Relaxed point defects in In4Sb3P (Pmm2)

Each is one defect in a periodic cell, named by the atoms that it adds and removes. Nearby atoms may have rearranged, and its site needn't be the most stable one. Unless it was free, the lattice is the bulk crystal's, which may come from another functional.

One interstitial Sb atom (In24P6Sb19, charge +1), loosely relaxed in r2SCAN+rVV10:
49
Lattice="0 9.0097 -6.3495 0 9.0097 6.3495 13.478 0 0" pbc="T T T"
In 9.076 8.947 -6.261
In 13.391 8.849 -6.218
Sb 2.341 9.198 -4.878
Sb 6.843 9.042 -4.578
Sb 11.247 8.872 -4.467
In 2.367 6.852 -3.389
In 6.731 6.573 -3.197
In 2.188 11.419 -3.17
In 6.764 11.439 -3.069
In 11.338 6.392 -2.991
In 11.181 11.306 -3.025
Sb 8.97 2.268 -1.467
Sb 4.616 2.424 -1.472
Sb 8.969 6.495 -1.515
Sb 4.495 6.683 -1.535
Sb 0.278 6.859 -1.506
Sb 4.45 11.367 -1.509
Sb 9.042 15.648 -1.464
Sb 0.003 11.267 -1.446
Sb 8.961 11.324 -1.369
Sb 0.026 15.577 -1.433
Sb 4.583 15.677 -1.388
P 1.516 4.866 -0.537
In 8.878 8.859 -0.08
In 4.718 0.069 -0.009
In 4.462 9.006 0.008
In 12.797 3.882 0.095
In 8.99 4.418 0.348
In 4.901 4.565 0.299
In 0.098 9.056 0.267
In 0.064 13.41 0.351
In 4.469 13.462 0.355
In 9.01 13.533 0.352
Sb 11.122 8.837 1.562
P 6.749 13.51 1.647
Sb 6.718 8.988 1.681
P 11.27 13.464 1.675
P 2.254 13.606 1.747
P 11.101 4.398 1.828
P 6.918 4.515 1.812
Sb 2.523 4.871 1.774
Sb 2.366 9.41 1.834
In 10.981 11.266 2.947
In 6.772 11.424 3.128
In 6.789 6.634 3.243
In 11.288 6.572 3.228
In 2.307 7.142 3.435
In 2.174 11.81 3.581
Sb 13.178 10.909 4.592

One interstitial Sb atom (In24P6Sb19, charge +3), relaxed in r2SCAN+rVV10:
49
Lattice="0 9.0097 -6.3495 0 9.0097 6.3495 13.478 0 0" pbc="T T T"
In 0.067 9.03 -6.3
In 8.922 9.03 -6.298
Sb 2.332 9.035 -4.708
Sb 6.656 9.037 -4.706
Sb 11.234 9.045 -4.674
In 11.233 6.424 -3.322
In 11.232 11.665 -3.33
In 2.28 6.645 -3.227
In 6.707 6.646 -3.227
In 2.268 11.421 -3.22
In 6.72 11.423 -3.218
Sb 9.009 2.353 -1.503
Sb 13.456 2.353 -1.504
Sb 4.495 2.451 -1.467
Sb 4.494 6.615 -1.498
Sb 0.008 6.752 -1.527
Sb 8.98 6.754 -1.527
Sb 11.236 9.04 -1.496
Sb 8.995 11.307 -1.517
Sb 13.473 11.307 -1.519
Sb 4.493 11.438 -1.505
Sb 4.493 15.607 -1.456
Sb 9.001 15.713 -1.504
Sb 13.465 15.712 -1.505
In 4.495 9.028 -0.137
In 8.962 4.544 0.249
In 0.025 4.542 0.25
In 0.334 9.021 0.294
In 8.659 9.021 0.294
In 0.023 13.524 0.255
In 8.97 13.526 0.255
In 4.494 4.529 0.387
In 4.496 13.516 0.387
P 11.233 4.67 1.537
P 11.235 13.417 1.544
Sb 11.236 9.039 1.644
P 2.215 4.524 1.666
P 6.773 4.525 1.667
P 2.217 13.539 1.664
P 6.774 13.54 1.663
Sb 2.525 9.035 1.89
Sb 6.466 9.034 1.89
In 2.261 6.533 3.241
In 6.726 6.533 3.243
In 11.233 6.619 3.182
In 2.252 11.535 3.246
In 6.737 11.535 3.244
In 11.232 11.463 3.176
In 4.495 9.03 6.22

One interstitial Sb atom (In24P6Sb19, charge -1), loosely relaxed in r2SCAN+rVV10:
49
Lattice="0 9.0097 -6.3495 0 9.0097 6.3495 13.478 0 0" pbc="T T T"
Sb 11.24 9.053 -4.784
Sb 6.597 8.879 -4.728
Sb 2.216 8.976 -4.732
In 6.671 11.356 -3.379
In 2.114 11.404 -3.256
In 2.223 6.588 -3.181
In 11.372 6.775 -3.198
In 6.669 6.555 -3.118
In 11.212 11.357 -3.148
Sb 13.323 2.45 -1.69
Sb 8.83 11.332 -1.658
Sb 4.456 11.401 -1.67
Sb 9.042 6.606 -1.629
Sb 4.459 15.637 -1.634
Sb 8.924 15.641 -1.595
Sb 4.427 2.353 -1.53
Sb 4.442 6.68 -1.47
Sb 13.464 11.547 -1.451
Sb 8.745 2.248 -1.38
Sb 0.063 6.904 -1.403
In 9.034 8.979 -0.122
In 4.503 9.108 -0.098
In 0.039 9.218 0.14
In 8.894 17.898 0.062
In 13.445 4.574 0.162
In 4.612 13.5 0.183
In 8.661 13.527 0.195
In 0.458 13.887 0.216
In 4.478 4.497 0.269
In 9.003 4.513 0.251
Sb 11.017 12.374 0.938
P 2.204 4.463 1.548
Sb 6.764 9.017 1.549
P 11.241 4.339 1.578
P 6.734 4.514 1.578
P 2.55 13.558 1.639
Sb 11.196 8.67 1.661
Sb 2.352 9.1 1.677
P 6.642 13.512 1.707
P 12.58 13.78 2.329
In 2.246 6.582 2.988
In 6.705 6.618 3.058
In 6.655 11.371 3.116
In 2.196 11.511 3.144
In 11.211 6.313 3.154
In 10.886 10.945 3.29
Sb 0.035 6.814 4.665
In 4.407 8.961 6.236
In 0.022 9.161 6.237

One interstitial Sb atom (In24P6Sb19, charge -3), loosely relaxed in r2SCAN+rVV10:
49
Lattice="0 9.0097 -6.3495 0 9.0097 6.3495 13.478 0 0" pbc="T T T"
Sb 6.865 8.828 -4.821
Sb 11.282 9.079 -4.836
Sb 2.352 8.893 -4.674
In 10.767 6.587 -3.653
In 6.705 11.255 -3.412
In 2.122 11.359 -3.267
In 11.114 11.356 -3.183
In 2.116 6.52 -3.102
In 6.64 6.567 -3.033
Sb 4.473 11.347 -1.66
Sb 8.945 2.459 -1.556
Sb 13.19 6.728 -1.642
Sb 8.791 11.6 -1.627
Sb 8.916 15.541 -1.642
Sb 4.484 15.631 -1.636
Sb 13.448 15.622 -1.565
Sb 0.006 2.279 -1.524
Sb 4.472 2.29 -1.506
Sb 13.436 11.365 -1.503
Sb 4.366 6.696 -1.434
Sb 8.976 6.747 -1.437
In 9.059 9.229 -0.116
In 13.464 8.962 0.017
In 4.474 9.093 0
In 4.556 17.925 -0.037
In 0.142 17.969 -0.018
In 13.472 4.566 0.144
In 4.632 13.487 0.181
In 4.453 4.474 0.256
In 8.991 4.568 0.319
In 0.386 13.569 0.295
Sb 10.845 12.417 0.54
In 8.926 14.375 0.95
P 11.27 4.356 1.57
P 2.206 4.46 1.581
P 6.686 4.454 1.576
Sb 6.788 9.051 1.577
Sb 11.209 8.854 1.719
Sb 2.241 9.024 1.674
P 2.551 13.517 1.668
P 6.626 13.544 1.742
P 12.443 13.672 2.407
In 6.713 6.597 3.011
In 11.206 6.403 3.072
In 2.194 6.55 3.09
In 2.235 11.441 3.149
In 6.697 11.417 3.134
In 11.196 11.354 3.14
In 9.09 8.991 6.087

One interstitial Sb atom (In24P6Sb19, charge +2, atomic moments summing to 0.5 μB), relaxed in r2SCAN+rVV10:
49
Lattice="0 9.0097 -6.3495 0 9.0097 6.3495 13.478 0 0" pbc="T T T"
In 4.621 8.997 -6.334
In 8.988 8.972 -6.228
Sb 2.243 9.155 -4.87
Sb 6.741 8.958 -4.549
Sb 11.234 8.957 -4.549
In 2.248 6.759 -3.522
In 6.744 6.464 -3.185
In 11.226 6.464 -3.184
In 2.25 11.275 -3.061
In 6.781 11.36 -3.068
In 11.194 11.36 -3.069
Sb 4.617 2.328 -1.496
Sb 13.353 2.342 -1.492
Sb 8.985 6.555 -1.465
Sb 0.097 6.706 -1.468
Sb 4.396 6.709 -1.466
Sb 4.512 11.296 -1.46
Sb 13.463 11.305 -1.462
Sb 8.986 2.287 -1.442
Sb 8.988 11.321 -1.389
Sb 4.517 15.643 -1.437
Sb 13.453 15.644 -1.44
Sb 8.983 15.666 -1.399
P 2.25 5.278 -0.965
In 8.991 8.92 0
In 13.347 18.012 0.004
In 0.058 9.026 0.153
In 4.439 9.023 0.165
In 4.905 4.42 0.334
In 13.068 4.432 0.346
In 0.008 13.459 0.317
In 4.484 13.454 0.313
In 8.984 4.434 0.351
In 8.986 13.506 0.354
Sb 2.248 4.632 1.631
Sb 6.771 8.927 1.691
Sb 11.209 8.927 1.691
P 6.727 13.429 1.661
P 11.244 13.431 1.661
P 2.247 13.513 1.654
P 6.9 4.472 1.847
P 11.067 4.473 1.849
Sb 2.244 9.241 1.847
In 6.811 11.346 3.148
In 11.162 11.346 3.147
In 6.769 6.6 3.278
In 11.199 6.6 3.28
In 2.247 6.887 3.332
In 2.246 11.661 3.414

One interstitial Sb atom (In24P6Sb19, charge -2, atomic moments summing to 0.5 μB), loosely relaxed in r2SCAN+rVV10:
49
Lattice="0 9.0097 -6.3495 0 9.0097 6.3495 13.478 0 0" pbc="T T T"
In 0.131 8.916 -6.282
Sb 6.831 8.882 -4.784
Sb 11.227 9.02 -4.82
Sb 2.371 8.894 -4.648
In 10.796 6.469 -3.68
In 6.716 11.328 -3.393
In 2.176 11.386 -3.298
In 11.113 11.361 -3.207
In 2.107 6.508 -3.108
In 6.631 6.614 -3.032
Sb 13.177 6.722 -1.653
Sb 4.482 11.371 -1.654
Sb 8.903 15.58 -1.651
Sb 13.465 11.34 -1.58
Sb 8.818 11.651 -1.616
Sb 13.445 15.645 -1.566
Sb 4.495 15.663 -1.633
Sb 4.485 2.307 -1.524
Sb 8.92 2.446 -1.545
Sb 8.994 6.738 -1.487
Sb 0.125 2.262 -1.4
Sb 4.355 6.705 -1.449
In 9.033 9.228 -0.154
In 13.472 8.972 -0.02
In 4.45 9.102 -0.017
In 4.546 17.953 -0.041
In 4.457 4.491 0.239
In 13.475 4.607 0.177
In 0.346 13.519 0.219
In 4.604 13.513 0.175
In 8.989 4.574 0.301
Sb 10.864 12.227 0.66
In 8.901 14.193 0.832
Sb 6.774 9.059 1.548
P 11.26 4.396 1.574
P 2.22 4.497 1.582
P 6.69 4.488 1.558
P 2.498 13.523 1.633
Sb 11.206 8.929 1.683
Sb 2.224 9.031 1.663
P 6.598 13.589 1.751
P 12.461 13.557 2.407
In 6.703 6.617 2.997
In 11.2 6.459 3.076
In 2.207 6.574 3.105
In 2.244 11.449 3.129
In 6.702 11.428 3.101
In 11.299 11.283 3.375
In 9.03 8.991 6.12

In in place of one P atom (In25P5Sb18, charge -2), relaxed in r2SCAN+rVV10:
48
Lattice="0 9.0097 -6.3495 0 9.0097 6.3495 13.478 0 0" pbc="T T T"
Sb 6.788 9.081 -4.69
Sb 11.181 9.083 -4.691
Sb 2.247 9.004 -4.62
In 6.751 6.63 -3.256
In 11.218 6.633 -3.257
In 2.246 6.569 -3.202
In 2.246 11.398 -3.079
In 6.718 11.462 -3.139
In 11.257 11.462 -3.138
Sb 4.54 2.361 -1.586
Sb 8.985 2.409 -1.564
Sb 13.43 2.359 -1.588
Sb 4.542 6.649 -1.586
Sb 8.985 6.599 -1.559
Sb 13.426 6.652 -1.587
Sb 8.988 11.373 -1.493
Sb 8.984 15.654 -1.489
Sb 4.508 11.285 -1.424
Sb 13.464 11.282 -1.421
Sb 4.51 15.746 -1.424
Sb 13.46 15.747 -1.423
In 8.987 8.956 -0.078
In 4.495 8.923 0.048
In 4.494 0.087 0.053
In 13.476 0.087 0.055
In 0.001 8.921 0.055
In 4.59 4.504 0.245
In 13.374 4.504 0.236
In 8.984 4.501 0.346
In 4.495 13.515 0.274
In 8.985 13.512 0.315
In 13.476 13.515 0.273
In 2.24 4.508 1.595
P 2.246 13.514 1.635
P 6.742 13.513 1.64
P 11.228 13.514 1.64
P 6.774 4.503 1.655
P 11.196 4.503 1.654
Sb 6.787 8.939 1.656
Sb 11.184 8.937 1.658
Sb 2.25 9.01 1.727
In 2.247 11.445 3.141
In 6.749 11.385 3.094
In 11.22 11.385 3.092
In 6.718 6.556 3.207
In 11.252 6.555 3.209
In 2.246 6.619 3.276
In 8.984 9.062 6.271

In in place of one P atom (In25P5Sb18, charge -1, atomic moments summing to 0.5 μB), relaxed in r2SCAN+rVV10:
48
Lattice="0 9.0097 -6.3495 0 9.0097 6.3495 13.478 0 0" pbc="T T T"
Sb 2.246 8.89 -4.691
Sb 6.765 9.052 -4.675
Sb 11.201 9.052 -4.677
In 2.246 6.527 -3.157
In 6.736 6.607 -3.226
In 11.233 6.608 -3.228
In 2.247 11.24 -3.184
In 6.746 11.44 -3.142
In 11.228 11.44 -3.143
Sb 8.984 2.383 -1.557
Sb 8.985 6.622 -1.553
Sb 4.534 2.379 -1.537
Sb 13.434 2.377 -1.537
Sb 4.528 6.625 -1.524
Sb 13.441 6.628 -1.527
Sb 0.004 11.317 -1.49
Sb 4.491 11.317 -1.491
Sb 8.987 11.363 -1.473
Sb 0.004 15.717 -1.489
Sb 4.493 15.717 -1.488
Sb 8.986 15.668 -1.477
In 4.516 0.046 0.014
In 13.452 0.045 0.015
In 4.51 8.964 0.011
In 8.985 8.965 -0.041
In 13.461 8.964 0.014
In 4.674 4.493 0.334
In 8.985 4.501 0.298
In 13.293 4.494 0.328
In 0.01 13.517 0.259
In 4.482 13.516 0.259
In 8.985 13.517 0.319
In 2.243 4.512 1.63
P 2.246 13.516 1.635
P 6.725 13.515 1.634
P 11.245 13.515 1.634
P 6.836 4.503 1.691
P 11.134 4.503 1.69
Sb 6.765 8.966 1.666
Sb 11.204 8.966 1.666
Sb 2.247 9.132 1.662
In 6.74 11.408 3.115
In 11.228 11.407 3.114
In 6.743 6.578 3.204
In 11.23 6.579 3.204
In 2.249 6.775 3.167
In 2.245 11.493 3.19
In 8.983 9.051 6.312

One interstitial In atom (In49P12Sb36, charge +3), relaxed in r2SCAN+rVV10:
97
Lattice="0 9.0097 -12.6989 0 -9.0097 -12.6989 -13.478 9.0097 0" pbc="T T T"
In -0.001 0.001 -25.386
P -6.762 4.497 -23.695
In -6.736 2.399 -22.206
In -2.243 2.397 -22.209
In -11.235 6.588 -22.217
In -6.74 6.578 -22.192
Sb -0.008 -2.397 -20.533
Sb -4.489 2.403 -20.546
Sb -0.006 2.395 -20.533
Sb -8.999 6.671 -20.547
In -4.491 -0.001 -19.157
In -13.274 9.009 -19.157
In -8.988 9.013 -19.03
In -13.457 4.467 -18.728
In -9.002 4.541 -18.729
In -4.491 4.54 -18.731
In -13.46 13.551 -18.729
Sb -6.788 -0.003 -17.394
Sb -2.195 0.002 -17.392
P -11.229 4.506 -17.371
P -6.744 4.559 -17.408
P -2.239 4.558 -17.407
Sb -6.741 9.01 -17.357
Sb -11.212 9.011 -17.305
In -2.172 -2.541 -15.867
In -11.229 2.445 -15.853
In -6.81 2.54 -15.868
In -2.169 2.542 -15.865
In -11.232 6.567 -15.852
In -6.763 6.607 -15.856
In -2.224 6.607 -15.857
In -11.228 11.455 -15.854
In -4.492 -0.002 -15.682
Sb -4.495 -2.504 -14.174
Sb -13.47 2.352 -14.187
Sb -9.002 2.357 -14.165
Sb -4.49 2.5 -14.171
Sb -13.458 6.658 -14.164
Sb -8.994 6.662 -14.185
Sb -4.493 6.654 -14.216
Sb -13.454 11.367 -14.165
Sb -8.99 11.363 -14.186
Sb -13.473 15.668 -14.185
In -9.02 0.001 -12.678
In -13.442 9.012 -12.678
In -8.985 9.013 -12.685
In -4.492 9.01 -12.681
In -4.493 -0.003 -12.55
In -13.471 4.488 -12.38
In -8.993 4.525 -12.379
In -13.47 13.533 -12.378
In -8.992 13.498 -12.379
In -4.492 -4.661 -12.234
In -4.493 4.663 -12.237
P -2.223 -4.514 -10.998
Sb -11.254 0.002 -10.996
Sb -6.794 0.001 -10.99
Sb -2.191 0.002 -10.992
P -11.232 4.506 -11.023
P -6.762 4.516 -10.998
P -2.223 4.514 -10.999
Sb -11.21 9.011 -10.994
Sb -6.74 9.011 -11.013
Sb -2.245 9.007 -11.013
P -11.231 13.517 -11.022
In -2.249 -2.43 -9.498
In -11.234 2.427 -9.519
In -6.737 2.434 -9.495
In -2.246 2.434 -9.495
In -11.23 6.587 -9.518
In -6.744 6.613 -9.508
In -2.244 6.609 -9.508
In -11.227 11.436 -9.519
Sb -8.997 2.343 -7.851
Sb -4.494 6.607 -7.85
Sb -13.468 6.669 -7.853
Sb -13.463 11.351 -7.852
Sb -4.493 -2.34 -7.844
Sb -4.491 2.338 -7.843
Sb -8.98 6.617 -7.833
Sb -8.976 11.406 -7.837
In -9.189 9.013 -6.457
In -4.492 -0.002 -6.32
In -13.475 9.01 -6.335
In -9.003 4.469 -6.029
In -4.492 4.471 -6.034
Sb -2.242 0.001 -4.66
P -6.745 4.448 -4.709
P -11.232 4.507 -4.673
P -2.239 4.453 -4.711
Sb -11.253 9.011 -4.606
In -6.757 2.402 -3.155
In -2.222 2.405 -3.159
In -6.816 6.466 -3.169
In -11.236 6.568 -3.154
Sb -4.488 2.358 -1.514
Sb -9.009 6.655 -1.467

Sb in place of one In atom (In47P12Sb37, charge +2), relaxed in r2SCAN+rVV10:
96
Lattice="0 9.0097 -12.6989 0 -9.0097 -12.6989 -13.478 9.0097 0" pbc="T T T"
P -6.739 4.504 -23.733
In -6.737 2.429 -22.221
In -2.226 2.483 -22.205
In -11.251 6.525 -22.204
In -6.74 6.58 -22.221
Sb -4.485 2.341 -20.562
Sb -8.991 6.668 -20.561
Sb 0 -2.357 -20.535
Sb 0 2.356 -20.535
In -4.496 -0.004 -19.04
In 0 -0.001 -19.031
In -8.981 9.012 -19.04
In -8.995 4.506 -18.75
In -4.481 4.503 -18.75
In 0.001 -4.521 -18.74
In 0 4.52 -18.74
Sb -6.739 -0.001 -17.361
Sb -2.249 -0.003 -17.368
P -11.239 4.502 -17.378
P -6.738 4.504 -17.411
P -2.238 4.506 -17.378
Sb -11.229 9.011 -17.368
Sb -6.738 9.009 -17.361
In -2.259 -2.424 -15.878
In -11.179 2.404 -15.894
In -6.73 2.431 -15.893
In -2.257 2.417 -15.876
In -11.22 6.591 -15.877
In -6.747 6.577 -15.893
In -2.298 6.605 -15.894
In -11.219 11.433 -15.878
Sb -4.499 -2.352 -14.209
Sb -0.001 -2.366 -14.222
Sb -4.498 2.347 -14.208
Sb -13.476 2.434 -14.199
Sb -8.968 2.383 -14.202
Sb -4.509 6.626 -14.202
Sb -0.001 6.572 -14.2
Sb -8.979 6.661 -14.209
Sb -13.476 11.373 -14.221
Sb -8.977 11.361 -14.209
In -8.946 -0.001 -12.771
In -4.532 9.01 -12.77
In -4.519 -0.003 -12.7
In 0 -0.002 -12.679
In -8.959 9.011 -12.7
In -4.504 -4.484 -12.391
In -8.974 4.529 -12.392
In -4.503 4.48 -12.392
In -8.973 13.492 -12.392
In 0.001 -4.438 -12.315
In 0 4.436 -12.314
P -2.261 -4.476 -11.032
Sb -11.196 -0.001 -11.013
Sb -6.767 -0.002 -11.004
Sb -2.265 -0.002 -11.03
P -11.216 4.534 -11.031
P -6.739 4.504 -11.035
P -2.261 4.474 -11.031
Sb -11.213 9.011 -11.03
Sb -6.711 9.01 -11.003
Sb -2.281 9.009 -11.014
P -11.216 13.484 -11.032
In -2.256 -2.401 -9.511
In -6.737 2.428 -9.524
In -2.256 2.398 -9.512
In -11.251 2.483 -9.505
In -2.226 6.526 -9.505
In -11.222 6.611 -9.512
In -6.74 6.581 -9.524
In -11.221 11.409 -9.511
Sb 0 -2.358 -7.861
Sb -8.989 2.345 -7.865
Sb 0.001 2.357 -7.861
Sb -4.488 6.663 -7.866
Sb -4.5 -2.354 -7.849
Sb -4.499 2.348 -7.849
Sb -8.978 6.66 -7.849
Sb -8.977 11.363 -7.849
In 0 -0.001 -6.369
In -4.505 -0.003 -6.345
In -8.972 9.012 -6.345
In -8.995 4.507 -6.053
In -4.481 4.502 -6.053
Sb -2.238 -0.002 -4.684
P -11.24 4.511 -4.681
P -6.739 4.504 -4.714
P -2.238 4.497 -4.681
Sb -11.24 9.011 -4.684
In -6.746 2.432 -3.195
In -2.293 2.401 -3.195
In -11.184 6.607 -3.196
In -6.731 6.576 -3.194
Sb -4.507 2.383 -1.506
Sb -8.97 6.626 -1.506
Sb 0.001 -0.002 -0.012

In in place of one Sb atom (In49P12Sb35, charge -2), relaxed in r2SCAN+rVV10:
96
Lattice="0 9.0097 -12.6989 0 -9.0097 -12.6989 -13.478 9.0097 0" pbc="T T T"
P -6.749 4.52 -23.755
In -11.237 6.653 -22.311
In -6.75 2.434 -22.246
In -2.22 2.394 -22.241
In -6.769 6.617 -22.242
Sb -4.491 2.351 -20.588
Sb -13.454 6.63 -20.561
Sb -9.016 6.631 -20.564
Sb -13.451 11.392 -20.563
In -4.496 -0.002 -19.069
In -0.002 0.002 -19.094
In -8.985 9.01 -19.093
In -4.493 4.505 -18.786
In -0.02 -4.49 -18.74
In -8.969 4.524 -18.741
In -0.018 4.49 -18.739
Sb -6.736 0 -17.383
Sb -2.242 -0.002 -17.391
P -11.233 4.505 -17.405
P -6.711 4.513 -17.41
P -2.277 4.495 -17.408
Sb -11.233 9.013 -17.397
Sb -6.745 9.01 -17.389
In -2.249 -2.424 -15.89
In -11.232 2.436 -15.872
In -6.732 2.44 -15.898
In -2.248 2.42 -15.889
In -11.234 6.592 -15.899
In -6.741 6.586 -15.89
In -2.256 6.57 -15.898
In -11.232 11.434 -15.898
Sb -0.024 -6.685 -14.236
Sb 0 -2.366 -14.218
Sb -4.49 -2.346 -14.213
Sb -8.96 2.326 -14.238
Sb -4.488 2.347 -14.211
Sb -8.991 6.645 -14.218
Sb -4.5 6.662 -14.213
Sb -0.028 6.687 -14.236
Sb -13.476 11.377 -14.217
Sb -8.988 11.379 -14.218
In -13.361 0.001 -12.653
In -9.104 0.005 -12.651
In -4.472 0 -12.686
In -13.463 9.01 -12.724
In -9.005 9.012 -12.726
In -4.516 9.009 -12.688
In -4.493 -4.504 -12.406
In -13.461 4.474 -12.422
In -9.007 4.474 -12.422
In -4.493 4.505 -12.405
In -13.461 13.548 -12.422
In -9.006 13.549 -12.422
P -2.239 -4.519 -11.055
Sb -6.742 0 -11.078
P -6.75 4.49 -11.057
P -2.238 4.52 -11.054
Sb -2.246 9.012 -11.079
In -11.233 -0.002 -10.982
Sb -2.211 0 -11.028
P -11.234 4.516 -11.038
Sb -11.233 9.009 -11.026
Sb -6.778 9.011 -11.032
P -11.233 13.503 -11.038
In -11.231 2.355 -9.612
In -11.234 6.587 -9.55
In -11.232 11.432 -9.551
In -2.238 -2.433 -9.544
In -6.766 2.393 -9.544
In -2.236 2.433 -9.545
In -6.752 6.577 -9.547
In -2.22 6.619 -9.544
Sb -4.499 -2.35 -7.89
Sb -9.011 2.379 -7.864
Sb -4.496 2.352 -7.889
Sb -13.475 6.643 -7.86
Sb -8.992 6.644 -7.86
Sb -4.491 6.658 -7.891
Sb -13.473 11.377 -7.861
Sb -8.991 11.379 -7.861
In -4.493 0 -6.37
In 0.001 0 -6.368
In -8.988 9.012 -6.368
In -4.494 4.506 -6.087
In -8.968 4.49 -6.043
Sb -2.251 -0.002 -4.687
P -11.231 4.511 -4.705
P -6.711 4.499 -4.709
P -2.277 4.509 -4.707
Sb -11.233 9.012 -4.682
In -6.738 2.424 -3.191
In -2.254 2.434 -3.198
In -11.233 6.58 -3.171
In -6.735 6.572 -3.198
Sb -4.498 2.348 -1.513
Sb -8.964 6.69 -1.535
